Relaxed structures from a DFT study of gaseous TaOF3; name: trifluorooxotantalum

They can include metastable forms and fragments. An ion may have rearranged or come apart. Learned potentials proposed many of the starting structures.

The neutral form of TaOF3 (3 F, 1 O and 1 Ta atoms, singlet), relaxed in ωB97X-D3(BJ):
5
pbc="F F F"
Ta -0.002 -0.007 -0.008
O -0.246 -1.209 -1.192
F -1.663 0.745 0.414
F 0.758 -0.816 1.5
F 1.152 1.287 -0.714

The cation of TaOF3 (3 F, 1 O and 1 Ta atoms, charge +1, doublet), relaxed in ωB97X-D3(BJ):
5
pbc="F F F"
Ta 0.016 0.023 0.032
O -0.24 -1.345 -1.247
F -1.585 0.773 0.41
F 0.731 -0.739 1.504
F 1.078 1.288 -0.699

The anion of TaOF3 (3 F, 1 O and 1 Ta atoms, charge -1, doublet), relaxed in ωB97X-D3(BJ):
5
pbc="F F F"
Ta -0.122 -0.123 0.075
O -0.471 -1.452 -1.004
F -1.655 1.044 -0.129
F 1.168 -0.87 1.314
F 1.08 1.402 -0.257
